Relaxed point defects in Bi3InSn2Se8 (C2/m)

Each is one defect in a periodic cell, named by the atoms that it adds and removes. Nearby atoms may have rearranged, and its site needn't be the most stable one. Unless it was free, the lattice is the bulk crystal's, which may come from another functional.

In in place of one Se atom (Bi15In6Se39Sn10, charge +1), loosely relaxed in r2SCAN+rVV10:
70
Lattice="-6.8178 10.3075 -0.0442 -6.8178 -10.3075 -0.0442 -6.3898 0 14.0432" pbc="T T T"
Bi -13.613 -0.033 -0.074
Bi -6.78 6.148 -0.035
Se -4.919 -4.166 0.782
Se -11.76 -2.099 0.843
Se -4.918 -0.044 0.762
Se -11.759 2.01 0.845
Se -4.927 4.094 0.823
Bi -9.693 -4.156 1.856
Bi -2.91 -2.096 1.913
Bi -9.688 -0.044 1.885
Bi -2.924 2.028 1.916
Bi -9.723 4.081 1.905
Se -7.838 -2.136 2.497
Se -7.967 -6.247 2.638
Se -14.811 -0.043 2.611
Se -7.931 2.022 2.621
Se -7.972 6.156 2.662
Se -10.99 -3.707 4.44
Se -11.086 4.01 4.431
Se -4.209 -2.047 4.487
Se -4.259 2.104 4.493
In -10.069 -1.041 4.61
Sn -6.148 -4.086 4.927
Sn -6.081 0.014 4.919
Sn -13.191 2.201 5.119
Sn -6.296 4.072 5.106
Sn -13.317 -2.051 5.334
Se -8.03 -2.26 6.37
Se -8.096 2.239 6.413
Se -8.104 -6.299 6.465
Se -8.116 6.297 6.506
Se -15.028 -0.002 6.573
In -10.094 4.082 6.935
In -10.084 -8.221 6.978
In -10.066 -4.069 6.969
In -10.107 8.278 7.016
In -10.41 0.064 7.129
Se -11.844 6.159 7.41
Se -11.802 -6.109 7.463
Se -5.098 0.032 7.486
Se -11.966 2.163 7.567
Se -11.967 -2.167 7.707
Sn -7.063 -2.035 8.948
Sn -7.107 2.114 8.967
Sn -13.896 4.123 9.02
Sn -13.893 -4.094 9.068
Sn -14.055 0.007 9.183
Se -8.941 -4.117 9.428
Se -8.97 0.026 9.373
Se -9.021 4.133 9.431
Se -15.87 -2.097 9.483
Se -15.869 2.112 9.463
Se -11.924 -2.115 11.22
Se -11.996 -6.217 11.301
Se -11.983 2.057 11.271
Se -12.021 6.187 11.309
Se -5.207 -0.016 11.366
Bi -10.216 -4.182 12.036
Bi -10.218 -0.018 12.018
Bi -10.255 4.112 12.018
Bi -17.086 -2.07 12.071
Bi -17.066 2.012 12.054
Se -14.901 -0.025 12.813
Se -15.017 -4.165 13.075
Se -8.199 -2.086 13.13
Se -8.215 2.033 13.145
Se -15.021 4.093 13.1
Bi -13.154 -2.085 13.837
Bi -13.181 2.016 13.947
Bi -13.15 -6.226 13.984

In in place of one Se atom (Bi15In6Se39Sn10, charge +3), loosely relaxed in r2SCAN+rVV10:
70
Lattice="-6.8178 10.3075 -0.0442 -6.8178 -10.3075 -0.0442 -6.3898 0 14.0432" pbc="T T T"
Bi -6.822 -2.049 -0.024
Bi -6.824 2.049 -0.019
Se -11.771 -2.052 0.723
Se -11.765 2.044 0.714
Se -4.99 -4.129 0.874
Se -4.991 -0.01 0.885
Se -4.994 4.119 0.877
Bi -9.732 -4.106 1.845
Bi -2.928 -2.108 1.872
Bi -9.747 -0.001 1.868
Bi -2.929 2.11 1.857
Bi -9.74 4.107 1.855
Se -7.98 10.3 2.523
Se -7.987 -6.181 2.622
Se -7.994 -2.064 2.648
Se -7.986 6.159 2.632
Se -7.998 2.043 2.65
Se -11.044 0.019 4.43
Se -11.081 -4.048 4.469
Se -4.126 2.033 4.528
Se -11.106 4.067 4.489
Se -4.067 -2.001 4.582
Sn -12.875 -2.038 4.949
Sn -6.146 -4.155 5.005
Sn -6.065 -0.003 5.039
Sn -12.92 2.064 4.973
Sn -6.14 4.16 4.97
In -15.569 0.001 5.214
Se -8.164 -6.168 6.515
Se -8.167 -2.062 6.52
Se -8.168 2.05 6.515
Se -8.209 6.165 6.539
In -9.996 -4.078 6.983
In -9.991 -0.003 6.954
In -9.997 4.075 6.99
In -10.184 -7.991 7.165
In -10.205 7.978 7.22
Se -11.935 -6.055 7.488
Se -11.912 -1.973 7.493
Se -4.887 0.008 7.527
Se -11.92 1.975 7.502
Se -11.957 6.051 7.517
Sn -13.924 -4.115 9.029
Sn -13.911 4.089 9.031
Sn -7.16 -2.079 9.086
Sn -7.15 2.049 9.079
Sn -13.414 0.007 9.34
Se -15.639 -1.924 9.411
Se -15.647 1.915 9.389
Se -9.004 -4.146 9.519
Se -9.021 -0.007 9.524
Se -9.004 4.115 9.525
Se -12.021 -6.185 11.273
Se -12.051 -2.023 11.309
Se -5.188 0.007 11.265
Se -12.059 2.041 11.312
Se -12.03 6.204 11.283
Bi -17.055 -2.074 11.971
Bi -17.047 2.068 11.956
Bi -10.281 -4.149 12.06
Bi -10.272 0.001 12.101
Bi -10.284 4.149 12.062
Se -15.085 -4.131 13.093
Se -8.254 -2.071 13.14
Se -15.056 0.002 13.083
Se -8.248 2.083 13.121
Se -15.09 4.134 13.111
Bi -6.338 0.004 13.846
Bi -13.177 -6.192 13.97
Bi -13.183 6.192 13.983

In in place of one Se atom (Bi15In6Se39Sn10, charge -1), relaxed in r2SCAN+rVV10:
70
Lattice="-6.8178 10.3075 -0.0442 -6.8178 -10.3075 -0.0442 -6.3898 0 14.0432" pbc="T T T"
Bi -6.817 -6.129 -0.035
Se -5.012 -4.098 0.845
Se -11.876 -2.08 0.793
Se -5.04 -0.002 0.828
Se -11.875 2.06 0.804
Se -5.008 4.079 0.849
Bi -9.779 -4.124 1.848
Bi -9.78 4.124 1.838
Bi -2.799 -2.001 1.937
Bi -9.815 -0.001 1.892
Bi -2.819 1.999 1.946
Se -8.006 -6.159 2.618
Se -8.052 -2.064 2.624
Se -8.056 2.042 2.62
Se -7.99 6.13 2.6
In -14.394 0.003 3.24
Se -10.981 4.167 4.449
Se -10.994 -4.147 4.457
Se -4.18 -2.017 4.497
Se -11.012 0.008 4.502
Se -4.186 2.042 4.501
Sn -6.077 -4.068 4.948
Sn -12.869 -2.153 4.997
Sn -6.09 0.01 5.01
Sn -12.86 2.167 4.99
Sn -6.093 4.085 4.96
Se -15.048 0 6.366
Se -8.15 -6.212 6.506
Se -8.137 -2.088 6.502
Se -8.135 2.083 6.508
Se -8.139 6.208 6.503
In -10.037 -8.234 7.001
In -9.978 -4.138 7.001
In -9.951 0 6.979
In -9.976 4.139 6.998
In -10.036 8.239 6.994
Se -11.857 6.176 7.447
Se -11.859 -6.169 7.453
Se -11.807 -2.058 7.518
Se -11.804 2.066 7.518
Se -5.056 0.007 7.558
Sn -13.854 -0.005 8.897
Sn -13.903 -4.113 9
Sn -7.067 -2.086 9.028
Sn -7.068 2.074 9.039
Sn -13.906 4.103 8.998
Se -8.976 -4.142 9.529
Se -15.797 -2.028 9.467
Se -8.947 -0.008 9.514
Se -15.799 2.014 9.478
Se -8.975 4.133 9.529
Se -12.065 -6.189 11.274
Se -12.098 -2.016 11.294
Se -12.085 2.041 11.294
Se -12.052 6.204 11.262
Se -5.381 0.008 11.461
Bi -17.131 -2.092 12.03
Bi -17.135 2.092 12.036
Bi -10.33 -4.111 12.067
Bi -10.285 0.001 12.075
Bi -10.317 4.106 12.073
Se -15.167 4.121 13.041
Se -15.155 -4.112 13.053
Se -8.297 -2.085 13.111
Se -15.137 0.005 13.113
Se -8.298 2.086 13.102
Bi -13.221 -2.04 13.974
Bi -6.526 -0.009 14.001
Bi -13.221 2.045 13.977
Bi -13.202 6.119 13.992

In in place of one Se atom (Bi15In6Se39Sn10, charge -3), relaxed in r2SCAN+rVV10:
70
Lattice="-6.8178 10.3075 -0.0442 -6.8178 -10.3075 -0.0442 -6.3898 0 14.0432" pbc="T T T"
Bi -0.227 -0.003 0.454
Se -5.011 -4.103 0.831
Se -11.844 -2.083 0.804
Se -5.03 -0.01 0.83
Se -11.829 2.082 0.809
Se -4.994 4.081 0.836
Bi -9.789 -4.133 1.841
Bi -9.786 4.137 1.837
Bi -2.759 -1.927 1.923
Bi -9.825 0 1.856
Bi -2.769 1.92 1.903
Se -8.007 -6.192 2.588
Se -8.05 -2.072 2.612
Se -8.058 2.053 2.613
Se -7.976 6.163 2.585
In -14.575 0.001 3.275
Se -11.023 4.142 4.444
Se -11.015 -4.124 4.451
Se -4.199 -2.08 4.499
Se -11.019 0.005 4.495
Se -4.199 2.098 4.495
Sn -6.103 -4.086 4.97
Sn -12.911 -2.108 4.978
Sn -6.05 0.012 4.962
Sn -12.912 2.109 4.978
Sn -6.102 4.1 4.968
Se -8.148 -6.196 6.489
Se -8.137 -2.075 6.503
Se -14.982 0.004 6.492
Se -8.136 2.07 6.501
Se -8.147 6.194 6.487
In -10.019 -8.232 6.982
In -9.99 -4.112 7.001
In -9.956 0.001 6.975
In -9.991 4.113 6.99
In -10.02 8.24 6.983
Se -11.856 -6.159 7.457
Se -11.824 -2.047 7.51
Se -5.048 0.007 7.505
Se -11.818 2.055 7.512
Se -11.856 6.17 7.454
Sn -13.909 -4.113 8.984
Sn -13.931 -0.005 9.034
Sn -13.907 4.105 8.985
Sn -7.052 -2.072 9.051
Sn -7.055 2.064 9.054
Se -8.963 -4.128 9.521
Se -15.818 -2.076 9.461
Se -8.953 -0.006 9.508
Se -15.816 2.07 9.464
Se -8.967 4.121 9.514
Se -12.064 -6.189 11.258
Se -12.054 -2.022 11.302
Se -5.293 0.011 11.349
Se -12.051 2.038 11.304
Se -12.053 6.207 11.253
Bi -17.234 -2.013 12.025
Bi -17.234 2.015 12.025
Bi -10.268 -4.09 12.118
Bi -10.234 -0.005 12.102
Bi -10.263 4.083 12.111
Se -8.246 -2.095 12.99
Se -8.237 2.09 12.96
Se -15.123 -4.112 13.059
Se -15.114 0.006 13.111
Se -15.124 4.119 13.06
Bi -13.225 -6.147 13.954
Bi -13.223 -2.056 13.964
Bi -13.214 2.053 13.968
Bi -13.215 6.139 13.951

In in place of one Se atom (Bi15In6Se39Sn10, charge +2, atomic moments summing to 0.7 μB), relaxed in r2SCAN+rVV10:
70
Lattice="-6.8178 10.3075 -0.0442 -6.8178 -10.3075 -0.0442 -6.3898 0 14.0432" pbc="T T T"
Bi -6.814 10.285 -0.033
Se -4.944 -4.153 0.804
Se -11.77 -2.082 0.834
Se -4.947 -0.028 0.798
Se -11.771 2.031 0.825
Se -4.931 4.114 0.811
Bi -9.717 -4.156 1.84
Bi -9.726 0.029 1.782
Bi -2.919 -2.08 1.924
Bi -2.925 2.038 1.919
Bi -9.735 4.105 1.895
Se -7.922 -2.092 2.549
Se -7.974 -6.233 2.634
Se -14.819 -0.03 2.612
Se -7.964 2.036 2.621
Se -7.975 6.168 2.654
Se -11.004 -3.858 4.44
Se -11.08 4.049 4.439
Se -4.216 -2.047 4.494
Se -4.265 2.085 4.499
In -9.954 -1.23 4.584
Sn -6.132 -4.081 4.937
Sn -6.092 0.003 4.94
Sn -13.184 2.233 5.058
Sn -6.256 4.053 5.089
Sn -13.324 -2.111 5.216
Se -8.033 -2.271 6.432
Se -8.112 2.191 6.444
Se -8.107 -6.315 6.475
Se -15.027 -0.024 6.524
Se -8.115 6.299 6.486
In -10.081 4.09 6.948
In -10.078 -8.254 6.982
In -10.047 -4.127 6.987
In -10.108 8.271 7.025
In -10.219 0.115 7.133
Se -11.842 6.154 7.426
Se -11.814 -6.145 7.473
Se -5.102 0.015 7.503
Se -11.927 2.115 7.502
Se -11.877 -2.095 7.567
Sn -13.892 -4.074 9.026
Sn -7.033 -2.063 9.028
Sn -7.062 2.115 8.995
Sn -13.895 4.098 9.025
Sn -14.004 -0.002 9.085
Se -8.975 4.156 9.436
Se -8.937 -4.141 9.46
Se -15.845 -2.082 9.483
Se -8.925 0.016 9.451
Se -15.844 2.074 9.461
Se -11.975 -2.08 11.25
Se -12.018 -6.192 11.291
Se -12.01 2.054 11.28
Se -12.035 6.186 11.292
Se -5.226 -0.006 11.361
Bi -10.23 -4.165 12.045
Bi -17.114 -2.076 12.046
Bi -17.098 2.045 12.024
Bi -10.256 4.118 12.011
Bi -10.234 -0.001 12.052
Se -15.011 -0.011 13.027
Se -15.031 -4.147 13.074
Se -8.219 -2.073 13.134
Se -8.231 2.047 13.146
Se -15.04 4.109 13.098
Bi -13.143 -2.083 13.865
Bi -13.178 -6.202 13.973
Bi -13.162 2.06 13.968
Bi -13.19 6.168 13.993

In in place of one Se atom (Bi15In6Se39Sn10, charge -2, atomic moments summing to 0.6 μB), relaxed in r2SCAN+rVV10:
70
Lattice="-6.8178 10.3075 -0.0442 -6.8178 -10.3075 -0.0442 -6.3898 0 14.0432" pbc="T T T"
Bi -0.274 -0.015 0.386
Se -5.011 -4.11 0.828
Se -11.868 -2.083 0.813
Se -5.025 -0.007 0.82
Se -11.858 2.073 0.82
Se -4.999 4.092 0.831
Bi -9.796 -4.114 1.833
Bi -9.792 4.118 1.827
Bi -2.767 -1.992 1.876
Bi -9.824 0 1.865
Bi -2.79 1.987 1.874
Se -8.011 -6.172 2.586
Se -8.052 -2.063 2.612
Se -8.057 2.043 2.612
Se -7.98 6.143 2.576
In -14.542 0.007 3.333
Se -11 4.153 4.445
Se -10.999 -4.133 4.452
Se -4.155 -2.043 4.483
Se -11.02 0.006 4.487
Se -4.161 2.064 4.487
Sn -6.074 -4.068 4.955
Sn -12.885 -2.138 4.99
Sn -6.039 0.009 4.966
Sn -12.881 2.145 4.991
Sn -6.078 4.084 4.959
Se -8.137 -6.199 6.498
Se -8.131 -2.078 6.496
Se -14.993 0.003 6.474
Se -8.129 2.072 6.496
Se -8.135 6.196 6.497
In -10.017 -8.235 6.992
In -9.977 -4.118 7.001
In -9.948 0 6.97
In -9.976 4.119 6.994
In -10.018 8.242 6.986
Se -11.846 -6.167 7.448
Se -11.846 6.177 7.444
Se -11.811 -2.053 7.509
Se -5.045 0.007 7.517
Se -11.806 2.06 7.512
Sn -13.908 -4.114 8.998
Sn -7.05 -2.072 9.036
Sn -13.914 -0.003 9.016
Sn -7.052 2.062 9.04
Sn -13.908 4.105 8.997
Se -8.962 -4.13 9.523
Se -15.815 -2.059 9.469
Se -8.946 -0.006 9.507
Se -15.814 2.053 9.478
Se -8.963 4.121 9.519
Se -12.061 6.216 11.245
Se -12.074 -6.201 11.261
Se -12.069 -2.031 11.296
Se -12.064 2.051 11.297
Se -5.35 0.009 11.438
Bi -17.223 -2.02 12.024
Bi -17.227 2.02 12.034
Bi -10.298 -4.114 12.09
Bi -10.265 -0.001 12.08
Bi -10.287 4.104 12.089
Se -8.281 -2.101 13.038
Se -8.281 2.101 13.023
Se -15.131 -4.104 13.058
Se -15.118 0.007 13.105
Se -15.135 4.113 13.056
Bi -13.223 -6.136 13.967
Bi -13.225 -2.049 13.968
Bi -13.221 2.047 13.97
Bi -13.212 6.127 13.954

In in place of one Sn atom (Bi15In6Se40Sn9, charge +1), relaxed in r2SCAN+rVV10:
70
Lattice="-6.8178 10.3075 -0.0442 -6.8178 -10.3075 -0.0442 -6.3898 0 14.0432" pbc="T T T"
Bi -6.81 -6.194 -0.041
Bi -6.812 -2.068 -0.002
Bi -6.812 2.062 -0.009
Se -11.748 -2.061 0.753
Se -11.748 2.05 0.756
Se -4.965 -4.137 0.877
Se -4.962 -0.006 0.893
Se -4.962 4.122 0.865
Bi -9.74 -4.123 1.918
Bi -2.93 -2.068 1.94
Bi -9.747 0 1.905
Bi -2.927 2.064 1.939
Bi -9.738 4.119 1.918
Se -14.779 -0.014 2.547
Se -7.976 -6.201 2.659
Se -8.001 -2.077 2.685
Se -7.995 2.052 2.68
Se -7.975 6.176 2.654
Se -11.048 -4.083 4.52
Se -4.261 -2.086 4.477
Se -11.043 0.012 4.464
Se -4.255 2.099 4.48
Se -11.053 4.091 4.526
Sn -12.946 -2.036 4.916
Sn -6.097 0.007 4.949
Sn -12.959 2.046 4.924
Sn -6.129 -4.148 5.004
Sn -6.125 4.162 4.988
Se -15.185 -0.006 6.085
Se -8.131 -6.234 6.503
Se -8.237 -2.088 6.538
Se -8.242 2.071 6.535
Se -8.116 6.236 6.498
In -10.049 -8.247 7
In -9.921 -4.234 6.98
In -10.019 -0.006 6.999
In -9.901 4.242 6.964
In -10.045 8.248 6.997
Se -11.852 -6.182 7.477
Se -12 -1.908 7.534
Se -5.086 0.004 7.507
Se -12.022 1.896 7.545
Se -11.833 6.182 7.485
In -13.902 -0.002 8.341
Sn -13.864 -4.095 8.996
Sn -7.11 2.059 9.044
Sn -13.86 4.074 8.996
Sn -7.119 -2.071 9.053
Se -15.605 -1.911 9.41
Se -15.614 1.896 9.413
Se -8.983 -4.178 9.527
Se -8.994 -0.005 9.536
Se -8.986 4.161 9.515
Se -12.012 -6.196 11.311
Se -12.048 -2.043 11.334
Se -5.175 0.009 11.31
Se -12.05 2.059 11.324
Se -12.011 6.213 11.306
Bi -17.05 -2.039 11.996
Bi -17.054 2.036 12.002
Bi -10.293 -4.12 12.076
Bi -10.277 -0.003 12.092
Bi -10.294 4.115 12.069
Se -15.059 -4.118 13.143
Se -8.226 -2.063 13.128
Se -15.042 0.002 13.135
Se -8.227 2.072 13.128
Se -15.06 4.124 13.148
Bi -6.391 -0.001 13.999
Bi -13.195 6.191 13.997

Bi in place of one Sn atom (Bi31In10Se80Sn19, charge +1), relaxed in r2SCAN+rVV10:
140
Lattice="6.8178 14.4305 0.0442 -7.2459 4.123 -14.1316 -6.3898 8.246 14.0432" pbc="T T T"
Bi -3.373 12.37 -12.149
Se -1.602 14.43 -11.407
Se -1.612 18.552 -11.389
Se -4.649 4.127 -9.611
Se -4.65 8.243 -9.576
Se -4.654 12.368 -9.591
Se -4.646 16.494 -9.587
Sn -6.545 6.195 -9.145
Sn -6.555 10.315 -9.11
Sn 0.273 16.494 -9.101
Se -8.593 8.245 -7.595
Se -1.771 14.432 -7.555
Se -1.795 18.552 -7.626
Se -1.761 10.318 -7.55
In -3.596 4.125 -7.093
In -3.6 8.272 -7.069
In -3.607 12.371 -7.073
In -3.647 16.451 -7.05
In -3.646 20.658 -7.048
Se -5.502 6.14 -6.594
Se -5.464 10.3 -6.589
Se -5.47 14.415 -6.574
Se -5.44 18.553 -6.573
Se 1.347 12.373 -6.546
Se 1.317 16.538 -6.55
Bi -0.648 18.545 -5.171
Sn -7.468 8.28 -5.095
Sn -7.514 12.367 -5.056
Sn -7.517 16.484 -5.061
Sn -0.695 6.166 -5.026
Sn -0.686 10.289 -5.022
Sn -0.65 14.381 -5.049
Se -9.397 10.294 -4.584
Se -2.595 4.116 -4.545
Se -2.592 8.236 -4.544
Se -2.575 12.367 -4.545
Se -2.535 16.495 -4.544
Se -2.536 20.601 -4.542
Se -5.649 6.162 -2.741
Se 1.175 8.24 -2.698
Se -5.636 10.306 -2.744
Se 1.175 12.365 -2.7
Se -5.623 14.437 -2.749
Se 1.167 16.506 -2.698
Se -5.636 18.549 -2.734
Se -5.625 22.664 -2.75
Bi -3.875 4.117 -1.982
Bi -3.879 8.24 -1.994
Bi -10.693 10.297 -2.031
Bi -3.87 12.367 -1.988
Bi -10.701 14.422 -2.031
Bi -3.876 16.494 -1.952
Bi -3.88 20.599 -1.952
Bi 2.934 10.299 -1.943
Bi 2.932 14.424 -1.949
Se -8.656 12.368 -0.964
Se -8.666 20.617 -0.954
Se -1.848 2.06 -0.901
Se -1.845 6.185 -0.908
Se -8.667 8.247 -0.931
Se -1.851 10.296 -0.916
Se 4.961 12.381 -0.867
Se -1.842 14.429 -0.907
Se -8.67 16.49 -0.939
Se -1.843 18.554 -0.904
Bi -6.817 14.421 -0.057
Bi -6.826 22.682 -0.058
Bi -0.001 0.001 -0.001
Bi -0.002 4.122 0.001
Bi 0 8.241 -0.001
Bi -6.811 10.307 -0.047
Bi -0.002 12.363 -0.002
Bi -0.001 16.49 0.009
Bi -6.833 18.554 -0.049
Bi 0.004 20.61 0.009
Se -11.793 14.428 0.821
Se -4.965 16.491 0.841
Se -4.971 20.617 0.842
Se 1.844 6.179 0.91
Se -4.97 8.24 0.852
Se 1.84 10.304 0.906
Se -4.968 12.366 0.854
Se 1.84 14.423 0.897
Se 1.845 18.548 0.907
Se -4.974 24.733 0.858
Bi -2.939 6.189 1.941
Bi -2.937 10.305 1.94
Bi -9.752 12.374 1.882
Bi -2.935 14.426 1.942
Bi -9.752 16.489 1.894
Bi -2.928 22.692 1.944
Bi 3.875 12.371 1.986
Bi 3.878 16.497 1.99
Bi -2.935 18.558 1.952
Se -7.987 10.312 2.648
Se -7.984 14.43 2.639
Se -7.994 18.556 2.649
Se -1.18 4.123 2.695
Se -1.176 8.245 2.697
Se -1.176 12.364 2.694
Se -1.178 16.491 2.7
Se -1.174 20.617 2.701
Se -4.225 6.186 4.495
Se -4.224 10.309 4.492
Se -4.224 14.432 4.491
Se 2.599 16.493 4.547
Se -4.225 18.562 4.497
Se -4.222 22.688 4.516
Sn -6.117 8.245 4.975
Sn 0.696 10.314 5.028
Sn -6.11 12.372 4.97
Sn 0.704 14.435 5.042
Sn -6.119 16.5 4.973
Sn 0.698 18.554 5.029
Sn -6.128 20.623 4.975
Se -1.337 8.245 6.548
Se -8.185 10.293 6.496
Se -1.345 12.364 6.547
Se -8.179 14.441 6.494
Se -1.34 16.479 6.547
Se -1.338 20.595 6.545
In -3.187 6.193 7.019
In -3.194 10.305 7.022
In -3.193 14.426 7.022
In -3.184 18.539 7.022
In -3.174 22.644 7.025
Se -5.039 8.247 7.499
Se -5.046 12.369 7.496
Se -5.04 16.493 7.495
Se 1.774 18.569 7.561
Sn -7.085 10.304 9.016
Sn -0.27 16.482 9.074
Sn -0.266 20.607 9.072
Se -2.166 22.673 9.548
Se -2.165 10.303 9.551
Se -2.166 14.422 9.551
Se -2.162 18.546 9.551
Se -5.215 12.363 11.347
Se -5.215 8.238 11.351
Bi -3.457 14.423 12.099

Sn in place of one Bi atom (Bi29In10Se80Sn21, charge -1), relaxed in r2SCAN+rVV10:
140
Lattice="6.8178 14.4305 0.0442 -7.2459 4.123 -14.1316 -6.3898 8.246 14.0432" pbc="T T T"
Bi -3.361 12.372 -12.15
Se -1.603 14.44 -11.394
Se -1.613 18.557 -11.359
Se -4.658 4.126 -9.594
Se -4.661 8.247 -9.595
Se -4.655 12.372 -9.592
Se -4.656 16.489 -9.594
Sn -6.555 6.188 -9.108
Sn -6.553 10.314 -9.105
Sn 0.262 16.501 -9.066
Se -8.595 8.245 -7.593
Se -1.78 10.304 -7.546
Se -1.778 14.427 -7.548
Se -1.774 18.553 -7.535
In -3.624 4.123 -7.065
In -3.628 8.244 -7.067
In -3.624 12.369 -7.066
In -3.626 16.492 -7.074
In -3.626 20.616 -7.076
Se -5.469 6.182 -6.585
Se -5.467 10.31 -6.586
Se -5.468 14.431 -6.586
Se -5.468 18.556 -6.588
Se 1.35 12.37 -6.541
Se 1.348 16.493 -6.542
Sn -7.516 8.243 -5.067
Sn -7.527 12.364 -5.062
Sn -7.517 16.481 -5.069
Sn -0.693 6.179 -5.024
Sn -0.692 10.298 -5.025
Sn -0.693 14.425 -5.028
Sn -0.693 18.551 -5.016
Se -9.407 10.298 -4.581
Se -2.584 4.117 -4.54
Se -2.593 8.241 -4.541
Se -2.588 12.364 -4.538
Se -2.591 16.487 -4.543
Se -2.595 20.614 -4.545
Se -5.643 6.188 -2.733
Se 1.177 8.233 -2.689
Se -5.636 10.305 -2.74
Se 1.187 12.367 -2.686
Se -5.635 14.426 -2.743
Se 1.189 16.485 -2.688
Se -5.636 18.551 -2.741
Se -5.646 22.677 -2.741
Bi -3.849 4.098 -1.964
Bi -3.884 8.227 -1.983
Bi -10.729 10.328 -2.017
Bi -3.877 12.361 -1.981
Bi -10.731 14.398 -2.019
Bi -3.876 16.488 -1.986
Bi -3.879 20.619 -1.984
Bi 2.967 10.325 -1.92
Bi 2.958 14.427 -1.93
Se -8.666 8.253 -0.951
Se -8.666 12.372 -0.953
Se -8.661 16.493 -0.952
Se -8.663 20.617 -0.951
Se -1.86 2.067 -0.909
Se -1.847 6.184 -0.901
Se -1.845 10.308 -0.904
Se 4.961 12.366 -0.867
Se -1.845 14.433 -0.906
Se -1.844 18.555 -0.912
Sn -0.001 0 0.003
Bi -0.001 4.102 -0.001
Bi -6.819 6.185 -0.045
Bi 0.012 8.245 -0.009
Bi -6.826 10.306 -0.043
Bi 0.003 12.366 -0.002
Bi -6.822 14.434 -0.045
Bi 0.006 16.495 -0.003
Bi -6.831 18.554 -0.037
Bi -6.819 22.698 -0.044
Se -11.781 14.433 0.823
Se 1.844 6.182 0.905
Se -4.975 8.246 0.866
Se 1.841 10.307 0.907
Se -4.974 12.367 0.86
Se 1.846 14.428 0.907
Se -4.974 16.491 0.859
Se 1.846 18.548 0.905
Se -4.972 20.616 0.855
Se -4.961 24.733 0.864
Bi -2.94 6.182 1.938
Bi -2.942 10.312 1.941
Bi -9.776 12.373 1.885
Bi -2.942 14.439 1.935
Bi -9.786 16.475 1.875
Bi -2.935 18.572 1.937
Bi -2.97 22.702 1.919
Bi 3.911 12.4 1.973
Bi 3.908 16.474 1.971
Se -8.007 10.315 2.643
Se -8.005 14.432 2.64
Se -7.996 18.566 2.644
Se -1.174 4.123 2.696
Se -1.183 8.249 2.695
Se -1.184 12.374 2.698
Se -1.183 16.495 2.694
Se -1.177 20.612 2.688
Se -4.224 6.186 4.5
Se -4.227 10.312 4.498
Se -4.231 14.436 4.493
Se 2.587 16.501 4.536
Se -4.226 18.559 4.496
Se -4.234 22.683 4.495
Sn -6.125 8.249 4.971
Sn 0.698 10.318 5.024
Sn -6.125 12.375 4.983
Sn 0.708 14.436 5.018
Sn -6.126 16.502 4.98
Sn 0.697 18.556 5.022
Sn -6.126 20.621 4.979
Se -1.351 8.243 6.543
Se -8.166 10.307 6.496
Se -1.351 12.368 6.541
Se -8.169 14.43 6.496
Se -1.352 16.49 6.542
Se -1.349 20.618 6.54
In -3.193 6.184 7.031
In -3.193 10.307 7.03
In -3.194 14.431 7.021
In -3.19 18.556 7.022
In -3.195 22.677 7.02
Se -5.045 8.247 7.489
Se -5.041 12.373 7.503
Se -5.039 16.496 7.5
Se 1.776 18.555 7.548
Sn -7.08 10.299 9.02
Sn -0.266 16.486 9.06
Sn -0.263 20.612 9.063
Se -2.163 10.311 9.549
Se -2.164 14.427 9.547
Se -2.161 22.674 9.549
Se -2.158 18.553 9.55
Se -5.207 8.243 11.313
Se -5.217 12.359 11.349
Bi -3.459 14.428 12.105
